Relaxed structures from a DFT study of gaseous SnHMe3; name: hydridotrimethyltin

They can include metastable forms and fragments. An ion may have rearranged or come apart. Learned potentials proposed many of the starting structures.

The cation of SnHMe3 (3 C, 10 H and 1 Sn atoms, charge +1, doublet), relaxed in ωB97X-D3(BJ):
14
pbc="F F F"
Sn -0.18 -0.635 0.422
H -1.505 -1.677 0.586
C 1.427 -1.263 -0.776
H 2.057 -0.408 -1.056
H 1.06 -1.778 -1.675
H 2.031 -1.972 -0.187
C -1.286 0.812 -1.318
H -2.138 1.128 -0.704
H -0.465 1.521 -1.476
H -1.445 0.023 -2.062
C 0.072 0.873 1.862
H -0.898 1.307 2.141
H 0.523 0.414 2.757
H 0.747 1.655 1.487
